Relaxed structures: InAs0.9375P0.0625/In0.625Ga0.375As0.375P0.625 on InAs0.5P0.5(001)

Each layer is strained to the substrate's lattice, and an alloy is one quasirandom cell.

Bulk InAs0.9375P0.0625, strained in its (001) plane (InAs0.9375P0.0625), relaxed in r2SCAN+rVV10:
{"group": "P-4m2", "cell": {"a": 8.465, "c": 12.341}, "sites": [["As", "1a", 0, 0, 0], ["As", "1b", 0.5, 0.5, 0], ["As", "1c", 0.5, 0.5, 0.5], ["As", "2g", 0, 0.5, 0], ["As", "2g", 0, 0.5, 0.5003], ["As", "8l", 0.2488, 0.2493, 0.7489], ["In", "4j", 0, 0.2449, 0.6219], ["In", "4j", 0, 0.25, 0.1252], ["In", "4k", 0.2493, 0.5, 0.8741], ["In", "4k", 0.2497, 0.5, 0.375], ["P", "1d", 0, 0, 0.5]]}

Bulk In0.625Ga0.375As0.375P0.625, strained in its (001) plane (6 As, 6 Ga, 10 In and 10 P atoms), relaxed in r2SCAN+rVV10:
32
Lattice="8.4655 0 0 0 8.4655 0 0 0 11.1755" pbc="T T T"
In 8.418 0.036 0.633
Ga 8.461 4.214 0.643
Ga 4.236 4.262 0.686
Ga 4.284 8.438 0.664
P 2.117 4.239 1.894
P 6.348 4.237 1.897
As 2.227 8.455 2.017
P 6.236 8.455 2.014
In 2.203 2.205 3.417
In 6.266 2.156 3.37
In 6.314 6.301 3.434
In 2.15 6.255 3.482
As 8.453 2.123 4.796
P 4.252 2.239 4.933
P 8.45 6.329 4.862
P 4.25 6.22 4.99
In 4.237 0.029 6.286
Ga 4.288 4.193 6.315
In 8.415 4.237 6.327
In 8.462 8.447 6.288
P 6.243 4.145 7.71
As 2.22 4.153 7.701
As 2.111 0.089 7.827
As 6.355 0.088 7.832
Ga 6.358 2.209 9.124
Ga 2.098 2.166 9.163
In 2.152 6.312 9.209
In 6.312 6.264 9.165
P 8.45 2.248 10.409
As 4.242 2.133 10.507
P 8.452 6.234 10.557
P 4.248 6.34 10.652

A superlattice of the two layers (31 As, 9 Ga, 39 In and 17 P atoms), relaxed in r2SCAN:
96
Lattice="8.4655 0 0 0 8.4655 0 0 0 35.2792" pbc="T T T"
In 4.23 8.449 0.732
In 4.241 4.244 0.776
In 8.453 4.27 0.782
In 8.464 8.424 0.763
As 2.115 4.238 2.313
As 6.346 4.239 2.333
As 2.122 8.455 2.299
As 6.34 8.456 2.3
In 2.111 2.112 3.851
In 6.354 2.107 3.857
In 2.12 6.349 3.861
In 6.344 6.355 3.868
As 0.001 2.112 5.418
As 4.231 2.113 5.399
As 0.001 6.352 5.406
As 4.231 6.351 5.413
In 4.232 0.002 6.954
In 0.001 4.241 6.962
In 4.233 4.229 6.951
In 0.001 8.456 6.966
As 2.123 4.243 8.509
As 6.343 4.243 8.508
As 2.123 8.455 8.507
As 6.344 8.455 8.507
In 2.118 2.113 10.036
In 6.35 2.114 10.037
In 2.159 6.351 10.076
In 6.309 6.351 10.077
As 0.003 2.112 11.583
As 4.233 2.107 11.58
As 0.003 6.352 11.583
P 4.233 6.359 11.577
In 0.002 0 13.138
In 0.007 4.232 13.124
In 4.231 4.276 13.06
In 4.235 8.423 13.098
As 2.144 4.236 14.643
As 6.327 4.235 14.624
As 2.129 8.462 14.675
As 6.342 8.462 14.674
In 2.157 2.13 16.211
In 6.317 2.14 16.198
In 2.133 6.335 16.21
In 6.341 6.324 16.196
As 8.464 2.214 17.717
As 8.463 6.258 17.727
As 4.243 2.113 17.813
As 4.244 6.348 17.772
Ga -0.001 4.236 19.129
Ga 4.238 4.254 19.119
Ga 4.28 8.439 19.128
In 8.428 0.003 19.16
P 2.132 4.255 20.367
P 6.337 4.252 20.367
As 2.246 8.442 20.519
P 6.222 8.442 20.501
In 6.26 2.159 21.843
In 2.209 2.21 21.893
In 6.301 6.3 21.931
In 2.164 6.251 21.984
As 8.453 2.126 23.269
P 8.449 6.327 23.346
P 4.253 2.242 23.418
P 4.252 6.217 23.498
In 4.238 0.033 24.781
Ga 4.289 4.19 24.811
In 8.414 4.234 24.812
In 8.462 8.449 24.771
P 6.244 4.145 26.2
As 2.219 4.153 26.19
As 2.108 0.089 26.318
As 6.357 0.088 26.324
Ga 6.355 2.213 27.615
Ga 2.097 2.17 27.654
In 2.151 6.31 27.704
In 6.31 6.261 27.66
P 8.447 2.258 28.89
As 4.242 2.137 29.001
P 8.449 6.224 29.052
P 4.247 6.335 29.156
In 8.413 0.044 30.269
Ga 8.459 4.207 30.323
Ga 4.286 8.443 30.336
Ga 4.234 4.257 30.377
P 2.11 4.227 31.59
P 6.351 4.226 31.596
As 2.204 0.006 31.652
P 6.255 0.004 31.67
In 6.28 2.14 33.08
In 2.178 2.179 33.112
In 2.113 6.288 33.121
In 6.343 6.324 33.09
P 4.238 2.137 34.608
As 8.454 2.121 34.556
P 4.237 6.327 34.564
P 8.453 6.339 34.555
